Relaxed structures from a DFT study of an adlayer of CH3O on Ni/Si-terminated NiSi(010) (axes b < a < c)

They can include metastable forms and reference structures, such as a clean host or a free molecule. Learned potentials proposed many of the starting structures, and made any amorphous part.

A slab (C8H24Ni40O8Si40), relaxed in rev-vdW-DF2 with the first 32 atoms held:
120
Lattice="11.2008 0 0 -5.6004 10.3126 0 0 0 25" pbc="T T F"
Ni 1.742 0.04 6
Ni 7.342 0.04 6
Si -0.473 0.931 6
Si 5.128 0.931 6
Ni 1.058 2.618 6
Ni 6.659 2.618 6
Si 3.273 3.509 6
Si 8.873 3.509 6
Ni 1.742 5.196 6
Ni 7.343 5.196 6
Si -0.473 6.087 6
Si 5.128 6.087 6
Ni 1.058 7.774 6
Ni 6.659 7.774 6
Si -2.328 8.666 6
Si 3.273 8.666 6
Si 2.328 1.647 7.682
Si 7.928 1.647 7.682
Ni -1.058 2.538 7.682
Ni 4.542 2.538 7.682
Si 0.473 4.225 7.682
Si 6.073 4.225 7.682
Ni -1.742 5.117 7.682
Ni 3.858 5.117 7.682
Si -3.273 6.803 7.682
Si 2.328 6.803 7.682
Ni -1.058 7.695 7.682
Ni 4.542 7.695 7.682
Si 0.473 9.382 7.682
Si 6.073 9.382 7.682
Ni -1.742 10.273 7.682
Ni 3.858 10.273 7.682
Ni 1.749 0.042 9.363
Ni 7.349 0.042 9.363
Si -0.482 0.941 9.36
Si 5.118 0.941 9.36
Ni 1.051 2.626 9.362
Ni 6.651 2.626 9.362
Si 3.282 3.515 9.359
Si 8.882 3.515 9.359
Ni 1.749 5.198 9.363
Ni 7.349 5.198 9.363
Si -0.482 6.097 9.36
Si 5.118 6.097 9.36
Ni 1.05 7.782 9.362
Ni 6.651 7.782 9.362
Si -2.319 8.671 9.359
Si 3.282 8.671 9.359
Si 2.412 1.656 10.968
Si 8.012 1.656 10.968
Si 0.383 4.236 10.973
Si 5.983 4.236 10.973
Si -3.189 6.812 10.968
Si 2.412 6.812 10.968
Si 0.383 9.393 10.973
Si 5.983 9.393 10.973
Ni -1.088 2.517 11.078
Ni 4.513 2.517 11.078
Ni -1.715 5.098 11.074
Ni 3.885 5.098 11.074
Ni -1.088 7.674 11.078
Ni 4.513 7.673 11.078
Ni -1.715 10.255 11.074
Ni 3.885 10.255 11.074
Ni 1.724 0.086 12.376
Ni 7.324 0.086 12.376
Ni 1.079 2.668 12.375
Ni 6.679 2.668 12.375
Ni 1.724 5.242 12.376
Ni 7.324 5.242 12.376
Ni 1.079 7.825 12.375
Ni 6.679 7.825 12.375
Si -0.359 0.945 12.702
Si 5.241 0.946 12.702
Si 3.164 3.522 12.709
Si 8.764 3.522 12.709
Si -0.359 6.102 12.702
Si 5.241 6.102 12.702
Si -2.437 8.679 12.709
Si 3.164 8.679 12.709
O 4.721 0.81 14.272
O 10.323 0.81 14.273
O 3.678 3.386 14.282
O 9.279 3.387 14.283
O -0.878 5.967 14.273
O 4.722 5.966 14.273
O -1.923 8.543 14.283
O 3.679 8.543 14.282
H 1.037 0.468 15.061
H 6.634 0.465 15.062
H 1.758 3.057 15.063
H 7.36 3.058 15.065
H 1.036 5.625 15.062
H 6.636 5.622 15.061
H -3.843 8.213 15.064
H 1.76 8.213 15.064
C -0.03 0.441 15.352
C 5.568 0.442 15.352
C 2.824 3.01 15.354
C 8.426 3.009 15.354
C -0.031 5.598 15.352
C 5.569 5.596 15.352
C -2.777 8.163 15.354
C 2.825 8.168 15.355
H 3.061 1.979 15.662
H 8.661 1.976 15.659
H -0.283 4.577 15.678
H 5.316 4.574 15.676
H -2.542 7.131 15.658
H 3.064 7.138 15.665
H -0.287 9.734 15.68
H 5.319 9.732 15.677
H -0.188 1.148 16.184
H 5.411 1.151 16.183
H 2.991 3.7 16.198
H 8.596 3.696 16.2
H -0.19 6.306 16.184
H 5.411 6.303 16.184
H -2.608 8.85 16.2
H 2.992 8.86 16.198

A slab (C8H24Ni40O8Si40), relaxed in rev-vdW-DF2 with the first 32 atoms held:
120
Lattice="11.2008 0 0 -5.6004 10.3126 0 0 0 25" pbc="T T F"
Ni 1.742 0.04 6
Ni 7.342 0.04 6
Si -0.473 0.931 6
Si 5.128 0.931 6
Ni 1.058 2.618 6
Ni 6.659 2.618 6
Si 3.273 3.509 6
Si 8.873 3.509 6
Ni 1.742 5.196 6
Ni 7.343 5.196 6
Si -0.473 6.087 6
Si 5.128 6.087 6
Ni 1.058 7.774 6
Ni 6.659 7.774 6
Si -2.328 8.666 6
Si 3.273 8.666 6
Si 2.328 1.647 7.682
Si 7.928 1.647 7.682
Ni -1.058 2.538 7.682
Ni 4.542 2.538 7.682
Si 0.473 4.225 7.682
Si 6.073 4.225 7.682
Ni -1.742 5.117 7.682
Ni 3.858 5.117 7.682
Si -3.273 6.803 7.682
Si 2.328 6.803 7.682
Ni -1.058 7.695 7.682
Ni 4.542 7.695 7.682
Si 0.473 9.382 7.682
Si 6.073 9.382 7.682
Ni -1.742 10.273 7.682
Ni 3.858 10.273 7.682
Ni 1.749 0.041 9.363
Ni 7.349 0.042 9.363
Si -0.482 0.941 9.36
Si 5.118 0.941 9.36
Ni 1.051 2.626 9.362
Ni 6.651 2.626 9.362
Si 3.282 3.515 9.359
Si 8.882 3.515 9.359
Ni 1.749 5.198 9.363
Ni 7.349 5.198 9.363
Si -0.482 6.097 9.36
Si 5.118 6.097 9.36
Ni 1.051 7.782 9.362
Ni 6.651 7.782 9.362
Si -2.318 8.671 9.359
Si 3.282 8.671 9.359
Si 2.412 1.656 10.968
Si 8.012 1.656 10.968
Si 0.382 4.236 10.973
Si 5.983 4.236 10.973
Si -3.189 6.812 10.968
Si 2.412 6.812 10.968
Si 0.383 9.393 10.973
Si 5.983 9.393 10.973
Ni -1.088 2.517 11.078
Ni 4.513 2.517 11.078
Ni -1.715 5.098 11.074
Ni 3.885 5.098 11.074
Ni -1.088 7.673 11.078
Ni 4.513 7.673 11.078
Ni -1.715 10.255 11.074
Ni 3.885 10.255 11.074
Ni 1.724 0.086 12.376
Ni 7.324 0.086 12.376
Ni 1.079 2.668 12.375
Ni 6.679 2.668 12.375
Ni 1.724 5.242 12.376
Ni 7.324 5.242 12.376
Ni 1.079 7.825 12.375
Ni 6.679 7.824 12.375
Si -0.359 0.945 12.702
Si 5.241 0.945 12.703
Si 3.164 3.522 12.71
Si 8.764 3.522 12.71
Si -0.359 6.102 12.702
Si 5.241 6.102 12.703
Si -2.437 8.678 12.71
Si 3.164 8.679 12.71
O 4.721 0.81 14.273
O 10.324 0.81 14.273
O 3.678 3.387 14.283
O 9.278 3.386 14.283
O -0.879 5.966 14.273
O 4.723 5.967 14.274
O -1.924 8.543 14.284
O 3.679 8.543 14.283
H 1.037 0.459 15.059
H 6.633 0.458 15.061
H 7.359 3.048 15.062
H 1.758 3.051 15.062
H 1.034 5.617 15.061
H 6.636 5.614 15.059
H -3.844 8.204 15.061
H 1.76 8.207 15.063
C -0.029 0.442 15.353
C 5.567 0.445 15.354
C 2.824 3.013 15.355
C 8.424 3.008 15.355
C -0.032 5.602 15.354
C 5.57 5.597 15.353
C -2.779 8.165 15.354
C 2.826 8.17 15.356
H 3.066 1.986 15.671
H 8.667 1.98 15.667
H -0.292 4.586 15.69
H 5.311 4.579 15.685
H -2.536 7.136 15.666
H 3.069 7.143 15.673
H -0.295 9.742 15.691
H 5.313 9.737 15.685
H -0.18 1.156 16.18
H 5.418 1.163 16.179
H 2.985 3.71 16.195
H 8.586 3.702 16.197
H -0.183 6.319 16.178
H 5.42 6.31 16.181
H -2.617 8.858 16.197
H 2.987 8.868 16.195

A slab (C8H24Ni40O8Si40), relaxed in rev-vdW-DF2 with the first 32 atoms held:
120
Lattice="11.2008 0 0 -5.6004 10.3126 0 0 0 25" pbc="T T F"
Ni 1.742 0.04 6
Ni 7.342 0.04 6
Si -0.473 0.931 6
Si 5.128 0.931 6
Ni 1.058 2.618 6
Ni 6.659 2.618 6
Si 3.273 3.509 6
Si 8.873 3.509 6
Ni 1.742 5.196 6
Ni 7.343 5.196 6
Si -0.473 6.087 6
Si 5.128 6.087 6
Ni 1.058 7.774 6
Ni 6.659 7.774 6
Si -2.328 8.666 6
Si 3.273 8.666 6
Si 2.328 1.647 7.682
Si 7.928 1.647 7.682
Ni -1.058 2.538 7.682
Ni 4.542 2.538 7.682
Si 0.473 4.225 7.682
Si 6.073 4.225 7.682
Ni -1.742 5.117 7.682
Ni 3.858 5.117 7.682
Si -3.273 6.803 7.682
Si 2.328 6.803 7.682
Ni -1.058 7.695 7.682
Ni 4.542 7.695 7.682
Si 0.473 9.382 7.682
Si 6.073 9.382 7.682
Ni -1.742 10.273 7.682
Ni 3.858 10.273 7.682
Ni 1.749 0.042 9.363
Ni 7.349 0.042 9.363
Si -0.482 0.941 9.36
Si 5.119 0.941 9.36
Ni 1.051 2.626 9.362
Ni 6.651 2.626 9.362
Si 3.282 3.515 9.359
Si 8.883 3.515 9.359
Ni 1.749 5.198 9.363
Ni 7.349 5.198 9.363
Si -0.482 6.097 9.36
Si 5.118 6.097 9.36
Ni 1.051 7.782 9.362
Ni 6.651 7.782 9.362
Si -2.318 8.671 9.359
Si 3.282 8.671 9.359
Si 2.412 1.656 10.968
Si 8.012 1.656 10.968
Si 0.383 4.237 10.973
Si 5.983 4.237 10.973
Si -3.188 6.812 10.968
Si 2.412 6.812 10.968
Si 0.383 9.393 10.973
Si 5.983 9.393 10.973
Ni -1.087 2.517 11.077
Ni 4.513 2.517 11.078
Ni -1.715 5.099 11.074
Ni 3.886 5.099 11.074
Ni -1.087 7.674 11.077
Ni 4.513 7.673 11.078
Ni -1.715 10.255 11.074
Ni 3.886 10.255 11.074
Ni 1.724 0.086 12.376
Ni 7.324 0.086 12.376
Ni 1.08 2.669 12.375
Ni 6.68 2.669 12.375
Ni 1.724 5.243 12.376
Ni 7.325 5.242 12.376
Ni 1.08 7.825 12.375
Ni 6.68 7.825 12.375
Si -0.359 0.946 12.703
Si 5.242 0.946 12.703
Si 3.164 3.523 12.709
Si 8.765 3.523 12.709
Si -0.359 6.102 12.703
Si 5.242 6.102 12.703
Si -2.436 8.679 12.709
Si 3.164 8.679 12.709
O 4.726 0.812 14.275
O 10.326 0.811 14.275
O 3.683 3.387 14.28
O 9.284 3.387 14.28
O -0.877 5.968 14.275
O 4.727 5.968 14.276
O -1.918 8.544 14.28
O 3.682 8.543 14.28
H 1.041 0.472 15.06
H 6.642 0.468 15.058
H 1.766 3.045 15.063
H 7.367 3.043 15.062
H 1.04 5.625 15.059
H 6.644 5.628 15.059
H -3.835 8.201 15.062
H 1.766 8.202 15.064
C -0.025 0.438 15.351
C 5.577 0.44 15.351
C 2.831 3.024 15.358
C 8.432 3.022 15.357
C -0.026 5.598 15.352
C 5.578 5.593 15.351
C -2.769 8.18 15.358
C 2.832 8.176 15.357
H 3.085 2.006 15.693
H 8.686 2.002 15.69
H -0.277 4.576 15.677
H 5.332 4.567 15.667
H -2.516 7.162 15.692
H 3.083 7.154 15.685
H -0.274 9.729 15.674
H 5.329 9.725 15.669
H -0.186 1.138 16.188
H 5.419 1.144 16.186
H 2.983 3.738 16.186
H 8.585 3.734 16.186
H -0.183 6.305 16.184
H 5.417 6.292 16.189
H -2.618 8.893 16.186
H 2.988 8.884 16.189

A slab (C10H30Ni40O10Si40), relaxed in rev-vdW-DF2 with the first 32 atoms held:
130
Lattice="11.2008 0 0 -5.6004 10.3126 0 0 0 25" pbc="T T F"
Ni 1.742 0.04 6
Ni 7.342 0.04 6
Si -0.473 0.931 6
Si 5.128 0.931 6
Ni 1.058 2.618 6
Ni 6.659 2.618 6
Si 3.273 3.509 6
Si 8.873 3.509 6
Ni 1.742 5.196 6
Ni 7.343 5.196 6
Si -0.473 6.087 6
Si 5.128 6.087 6
Ni 1.058 7.774 6
Ni 6.659 7.774 6
Si -2.328 8.666 6
Si 3.273 8.666 6
Si 2.328 1.647 7.682
Si 7.928 1.647 7.682
Ni -1.058 2.538 7.682
Ni 4.542 2.538 7.682
Si 0.473 4.225 7.682
Si 6.073 4.225 7.682
Ni -1.742 5.117 7.682
Ni 3.858 5.117 7.682
Si -3.273 6.803 7.682
Si 2.328 6.803 7.682
Ni -1.058 7.695 7.682
Ni 4.542 7.695 7.682
Si 0.473 9.382 7.682
Si 6.073 9.382 7.682
Ni -1.742 10.273 7.682
Ni 3.858 10.273 7.682
Si 5.13 0.953 9.346
Si 3.262 3.527 9.342
Si 8.879 3.537 9.335
Ni 1.712 5.205 9.35
Ni 6.637 7.784 9.341
Si -2.348 8.663 9.347
Ni 1.739 0.029 9.39
Ni 7.376 0.01 9.355
Si -0.457 0.906 9.356
Ni 1.044 2.64 9.367
Ni 6.66 2.63 9.356
Ni 7.353 5.234 9.35
Si -0.506 6.103 9.363
Si 5.091 6.146 9.404
Ni 1.07 7.766 9.361
Si 3.343 8.625 9.424
Si 8.083 1.637 10.901
Si 6 4.264 10.901
Si 0.346 9.382 10.911
Si 2.404 1.673 10.954
Ni -1.052 2.52 11.009
Si 0.364 4.294 11.014
Ni 3.878 5.058 11.022
Si 2.415 6.785 10.978
Ni -1.143 7.678 11.031
Ni 4.519 2.555 11.069
Ni -1.799 5.135 11.07
Si -3.307 6.878 11.077
Si 6.06 9.289 11.07
Ni 3.924 10.201 11.075
Ni -1.717 10.292 11.051
Ni 4.54 7.586 11.387
Ni 7.272 0.123 12.281
Ni 6.739 2.651 12.284
Ni 1.013 7.826 12.319
Ni 1.784 0.124 12.415
Ni 1.055 2.679 12.356
Ni 7.317 5.176 12.458
Ni 1.706 5.286 12.475
Si -0.336 0.924 12.653
Si 5.226 0.995 12.684
Si 3.134 3.513 12.677
Si 8.841 3.47 12.663
Si -0.446 6.123 12.677
Ni 6.795 7.9 12.706
Si 3.046 8.748 12.75
Si -2.305 8.752 12.719
Si 4.817 6.577 13.451
O 5.767 5.15 13.676
O -1.587 3.296 14.134
O 10.282 0.7 14.195
O -1.152 5.955 14.188
O 3.382 6.106 14.197
O -1.481 8.61 14.168
O 4.672 0.892 14.254
O 3.558 3.338 14.291
O 3.263 8.772 14.418
O 5.736 7.555 14.511
H 6.456 3.666 14.898
H 1.601 3.173 15.007
C 6.044 4.675 15.001
H 1.32 9.286 14.994
H 8.156 0.27 15.144
H 6.449 1.522 15.149
H 2.605 1.692 15.124
H 0.836 0.292 15.235
C 2.621 2.791 15.203
C 2.374 9.501 15.247
C -0.127 0.817 15.356
C 5.422 1.217 15.406
C 9.052 3.381 15.426
H 0.304 5.139 15.429
C -0.359 6.019 15.359
H 0.257 6.935 15.377
C -2.118 8.675 15.426
H 6.778 5.331 15.494
H -2.755 9.573 15.513
H 0.083 1.872 15.59
H 8.293 2.596 15.588
H 8.604 4.369 15.603
H 5.113 4.619 15.576
C 3.022 6.134 15.572
H -2.731 7.773 15.596
H 2.459 5.222 15.8
H 2.39 7.008 15.775
H 4.938 2.045 15.944
C 5.709 7.904 15.89
H 5.473 0.341 16.074
H 4.735 8.34 16.145
H 6.492 8.646 16.076
H 10.521 0.369 16.198
H 2.919 3.075 16.228
H -1.345 3.236 16.163
H -1.028 6.028 16.234
H 3.896 6.174 16.237
H -1.342 8.724 16.206
H 2.558 9.207 16.296
H 5.905 7.024 16.526

A slab (C10H30Ni40O10Si40), relaxed in rev-vdW-DF2 with the first 32 atoms held:
130
Lattice="11.2008 0 0 -5.6004 10.3126 0 0 0 25" pbc="T T F"
Ni 1.742 0.04 6
Ni 7.342 0.04 6
Si -0.473 0.931 6
Si 5.128 0.931 6
Ni 1.058 2.618 6
Ni 6.659 2.618 6
Si 3.273 3.509 6
Si 8.873 3.509 6
Ni 1.742 5.196 6
Ni 7.343 5.196 6
Si -0.473 6.087 6
Si 5.128 6.087 6
Ni 1.058 7.774 6
Ni 6.659 7.774 6
Si -2.328 8.666 6
Si 3.273 8.666 6
Si 2.328 1.647 7.682
Si 7.928 1.647 7.682
Ni -1.058 2.538 7.682
Ni 4.542 2.538 7.682
Si 0.473 4.225 7.682
Si 6.073 4.225 7.682
Ni -1.742 5.117 7.682
Ni 3.858 5.117 7.682
Si -3.273 6.803 7.682
Si 2.328 6.803 7.682
Ni -1.058 7.695 7.682
Ni 4.542 7.695 7.682
Si 0.473 9.382 7.682
Si 6.073 9.382 7.682
Ni -1.742 10.273 7.682
Ni 3.858 10.273 7.682
Si 5.131 0.954 9.346
Si 3.262 3.528 9.342
Si 8.88 3.537 9.336
Ni 1.712 5.206 9.35
Ni 6.637 7.785 9.341
Si -2.348 8.664 9.347
Ni 1.739 0.03 9.39
Ni 7.377 0.011 9.354
Si -0.457 0.906 9.356
Ni 1.045 2.64 9.367
Ni 6.661 2.631 9.356
Ni 7.353 5.234 9.35
Si -0.505 6.103 9.363
Si 5.092 6.147 9.404
Ni 1.071 7.766 9.361
Si 3.345 8.627 9.424
Si 8.083 1.637 10.902
Si 6.001 4.266 10.902
Si 0.347 9.383 10.91
Si 2.405 1.674 10.954
Ni -1.052 2.52 11.012
Si 0.362 4.293 11.012
Ni 3.879 5.059 11.023
Si 2.417 6.787 10.978
Ni -1.141 7.679 11.028
Ni -1.715 10.293 11.05
Ni 4.52 2.556 11.068
Ni -1.799 5.136 11.07
Si -3.305 6.88 11.076
Si 6.062 9.291 11.07
Ni 3.925 10.202 11.078
Ni 4.542 7.588 11.388
Ni 7.272 0.124 12.28
Ni 6.739 2.653 12.285
Ni 1.014 7.826 12.317
Ni 1.788 0.126 12.415
Ni 1.058 2.68 12.357
Ni 7.319 5.179 12.46
Ni 1.706 5.285 12.469
Si -0.333 0.925 12.655
Si 5.225 0.997 12.684
Si 3.136 3.517 12.677
Si 8.841 3.471 12.665
Si -0.444 6.123 12.674
Ni 6.799 7.904 12.705
Si 3.046 8.749 12.749
Si -2.301 8.754 12.717
Si 4.82 6.586 13.456
O 5.772 5.161 13.681
O -1.591 3.296 14.138
O 10.293 0.698 14.199
O -1.138 5.956 14.191
O 3.392 6.119 14.214
O -1.471 8.611 14.163
O 4.676 0.896 14.257
O 3.568 3.347 14.288
O 3.261 8.78 14.417
O 5.745 7.569 14.505
H 6.464 3.685 14.91
H 1.616 3.196 15.018
C 6.045 4.691 15.009
H 1.322 9.305 14.995
H 8.161 0.288 15.127
H 6.455 1.538 15.139
H 2.612 1.711 15.135
C 2.634 2.81 15.209
C 2.377 9.521 15.242
H 0.849 0.347 15.257
C -0.123 0.86 15.359
C 5.429 1.233 15.403
C 9.054 3.416 15.43
H 0.338 5.157 15.419
C -0.33 6.033 15.351
H 0.282 6.951 15.354
C -2.098 8.684 15.425
H 6.771 5.354 15.504
H -2.733 9.584 15.512
H 0.069 1.924 15.562
H 8.293 2.638 15.615
H 8.611 4.41 15.583
H 5.111 4.629 15.578
C 3.044 6.157 15.591
H -2.711 7.784 15.606
H 2.49 5.243 15.832
H 2.406 7.027 15.792
H 4.945 2.064 15.937
C 5.725 7.945 15.876
H -4.694 8.692 16.044
H 5.486 0.362 16.077
H 4.751 8.383 16.127
H 10.529 0.427 16.211
H 2.94 3.097 16.231
H -1.341 3.285 16.167
H -0.988 6.045 16.235
H 3.923 6.211 16.248
H -1.316 8.737 16.199
H 2.565 9.237 16.294
H 5.926 7.077 16.527

A slab (C10H30Ni40O10Si40), relaxed in rev-vdW-DF2 with the first 32 atoms held:
130
Lattice="11.2008 0 0 -5.6004 10.3126 0 0 0 25" pbc="T T F"
Ni 1.742 0.04 6
Ni 7.342 0.04 6
Si -0.473 0.931 6
Si 5.128 0.931 6
Ni 1.058 2.618 6
Ni 6.659 2.618 6
Si 3.273 3.509 6
Si 8.873 3.509 6
Ni 1.742 5.196 6
Ni 7.343 5.196 6
Si -0.473 6.087 6
Si 5.128 6.087 6
Ni 1.058 7.774 6
Ni 6.659 7.774 6
Si -2.328 8.666 6
Si 3.273 8.666 6
Si 2.328 1.647 7.682
Si 7.928 1.647 7.682
Ni -1.058 2.538 7.682
Ni 4.542 2.538 7.682
Si 0.473 4.225 7.682
Si 6.073 4.225 7.682
Ni -1.742 5.117 7.682
Ni 3.858 5.117 7.682
Si -3.273 6.803 7.682
Si 2.328 6.803 7.682
Ni -1.058 7.695 7.682
Ni 4.542 7.695 7.682
Si 0.473 9.382 7.682
Si 6.073 9.382 7.682
Ni -1.742 10.273 7.682
Ni 3.858 10.273 7.682
Si 5.123 0.948 9.346
Ni 6.662 2.623 9.346
Si 3.253 3.515 9.332
Ni 1.708 5.203 9.339
Ni 6.644 7.787 9.347
Ni 1.739 0.022 9.388
Ni 7.37 0.016 9.357
Si -0.46 0.929 9.361
Ni 1.039 2.647 9.368
Si 8.903 3.557 9.358
Ni 7.368 5.234 9.351
Si -0.531 6.105 9.394
Si 5.109 6.147 9.387
Ni 1.058 7.764 9.352
Si 3.342 8.637 9.416
Si -2.336 8.654 9.36
Si 2.4 1.657 10.944
Si 8.08 1.659 10.898
Si 5.995 4.247 10.868
Si 2.436 6.791 10.929
Si 0.332 9.381 10.902
Si 0.383 4.317 11.028
Ni 3.891 5.044 10.967
Ni 4.517 2.535 11.059
Ni -1.064 2.558 11.064
Si -3.311 6.876 11.082
Ni -1.147 7.67 11.088
Si 6.042 9.302 11.058
Ni 3.922 10.228 11.062
Ni -1.735 10.272 11.06
Ni -1.786 5.146 11.178
Ni 4.548 7.579 11.375
Ni 7.271 0.126 12.257
Ni 6.709 2.639 12.275
Ni 1.079 2.686 12.341
Ni 1.059 7.844 12.284
Ni 1.756 0.118 12.419
Ni 7.243 5.2 12.439
Ni 1.804 5.284 12.431
Si -0.342 0.97 12.655
Si 5.217 0.966 12.677
Si 3.165 3.478 12.668
Si 8.764 3.504 12.714
Si -0.333 6.13 12.742
Ni 6.734 7.886 12.684
Si -2.359 8.728 12.736
Si 3.078 8.77 12.713
Si 4.773 6.56 13.462
O 5.692 5.108 13.66
O 3.257 6.083 14.075
O 4.648 0.807 14.239
O 10.258 0.92 14.208
O 3.544 3.306 14.298
O -1.878 3.581 14.28
O -1.685 8.49 14.253
O -0.326 5.928 14.386
O 3.324 8.826 14.381
O 5.63 7.456 14.627
H 6.448 3.614 14.822
H 7.783 0.16 14.927
H 1.544 3.216 14.937
C 6.059 4.628 14.962
H 1.329 8.902 15.034
H 2.5 1.706 15.109
H -5.082 10.031 15.073
H 6.317 1.645 15.171
C 2.545 2.805 15.176
H -2.239 6.052 15.212
C 2.302 9.408 15.178
H -2.927 9.86 15.244
C -0.193 0.516 15.337
H 8.337 2.056 15.312
C 5.359 1.159 15.408
H 6.838 5.272 15.4
H 1.725 5.719 15.38
C 2.771 6.048 15.421
C -2.358 8.935 15.423
C 8.912 2.976 15.486
C -1.176 6.016 15.503
H 5.175 4.582 15.609
H 0.366 1.368 15.761
H -3.042 8.152 15.783
H 2.812 7.047 15.87
H 5.566 0.256 16.006
H 4.757 1.855 16.011
H 3.352 5.345 16.036
C 5.477 7.631 16.032
H 10.312 0.141 16.101
H -1.397 2.717 16.076
H 8.306 3.681 16.081
H -1.007 5.136 16.142
H -0.929 6.922 16.076
H 2.807 3.096 16.208
H 4.583 8.23 16.243
H -1.61 9.133 16.205
H 2.598 9.326 16.24
H 6.355 8.163 16.42
H 5.399 6.664 16.553

A slab (C10H30Ni40O10Si40), relaxed in rev-vdW-DF2 with the first 32 atoms held:
130
Lattice="11.2008 0 0 -5.6004 10.3126 0 0 0 25" pbc="T T F"
Ni 1.742 0.04 6
Ni 7.342 0.04 6
Si -0.473 0.931 6
Si 5.128 0.931 6
Ni 1.058 2.618 6
Ni 6.659 2.618 6
Si 3.273 3.509 6
Si 8.873 3.509 6
Ni 1.742 5.196 6
Ni 7.343 5.196 6
Si -0.473 6.087 6
Si 5.128 6.087 6
Ni 1.058 7.774 6
Ni 6.659 7.774 6
Si -2.328 8.666 6
Si 3.273 8.666 6
Si 2.328 1.647 7.682
Si 7.928 1.647 7.682
Ni -1.058 2.538 7.682
Ni 4.542 2.538 7.682
Si 0.473 4.225 7.682
Si 6.073 4.225 7.682
Ni -1.742 5.117 7.682
Ni 3.858 5.117 7.682
Si -3.273 6.803 7.682
Si 2.328 6.803 7.682
Ni -1.058 7.695 7.682
Ni 4.542 7.695 7.682
Si 0.473 9.382 7.682
Si 6.073 9.382 7.682
Ni -1.742 10.273 7.682
Ni 3.858 10.273 7.682
Ni 7.379 0.006 9.342
Ni 6.651 2.635 9.342
Si 3.26 3.528 9.338
Si 8.88 3.546 9.335
Ni 7.349 5.238 9.347
Ni 6.641 7.784 9.343
Ni 1.746 0.024 9.384
Si -0.453 0.913 9.356
Si 5.12 0.948 9.358
Ni 1.041 2.642 9.365
Ni 1.706 5.207 9.353
Si -0.519 6.113 9.374
Si 5.087 6.153 9.408
Ni 1.076 7.758 9.362
Si 3.355 8.63 9.433
Si -2.333 8.663 9.366
Si 2.406 1.667 10.936
Si 8.085 1.652 10.866
Si 5.983 4.278 10.893
Si 0.342 9.366 10.892
Ni -1.059 2.532 11.028
Si 0.345 4.294 10.998
Ni 3.872 5.048 11.018
Si 2.433 6.78 10.981
Ni 4.512 2.543 11.063
Ni -1.812 5.135 11.089
Si -3.316 6.886 11.088
Ni -1.149 7.67 11.079
Si 6.073 9.299 11.069
Ni 3.947 10.223 11.079
Ni -1.712 10.28 11.1
Ni 4.562 7.579 11.413
Ni 7.295 0.115 12.2
Ni 6.716 2.658 12.226
Ni 1.07 2.692 12.34
Ni 1.035 7.82 12.313
Ni 1.791 0.143 12.418
Ni 1.712 5.247 12.44
Ni 7.269 5.197 12.469
Si -0.323 0.946 12.668
Si 5.273 0.978 12.697
Si 3.156 3.491 12.682
Si 8.773 3.468 12.66
Si -0.401 6.113 12.699
Ni 6.801 7.919 12.717
Si 3.066 8.766 12.702
Si -2.316 8.773 12.772
Si 4.783 6.666 13.55
O 5.748 5.248 13.729
O 3.681 3.177 14.241
O 9.325 3.291 14.227
O -1.144 5.956 14.186
O 10.44 0.76 14.271
O 5.398 0.965 14.346
O -1.553 8.712 14.265
O 3.463 6.113 14.43
O 3.295 8.893 14.356
O 5.754 7.665 14.532
H 7.884 0.366 14.734
H 7.601 2.402 15.011
H 6.056 3.703 15.047
H 1.151 0.748 15.106
H 1.953 3.974 15.102
C 6.018 4.797 15.068
C 2.387 9.663 15.136
H 1.846 7.133 15.215
H 1.384 9.202 15.16
C 0.136 1.144 15.297
C 8.566 2.829 15.331
H 0.051 4.623 15.253
H -2.83 7.41 15.288
H 3.598 0.706 15.354
H 0.197 2.243 15.376
C 2.834 3.369 15.362
H 6.973 5.222 15.415
C -0.559 5.528 15.399
C 4.672 0.855 15.539
C -2.173 8.276 15.461
C 2.742 6.597 15.553
H 5.206 5.114 15.737
H 2.488 2.402 15.752
H 0.064 6.321 15.84
H 9.13 2.049 15.856
C 5.685 8.145 15.869
H -2.76 9.095 15.91
H 8.377 3.66 16.031
H 4.776 8.744 16.002
H 4.809 1.774 16.132
H -1.369 5.29 16.107
H -4.647 8.782 16.055
H -0.544 10.312 16.117
H 3.403 3.879 16.155
H 2.428 5.736 16.157
H 3.34 7.265 16.182
H -1.387 7.992 16.176
H 2.787 9.725 16.164
H -0.231 0.734 16.253
H 5.699 7.305 16.586
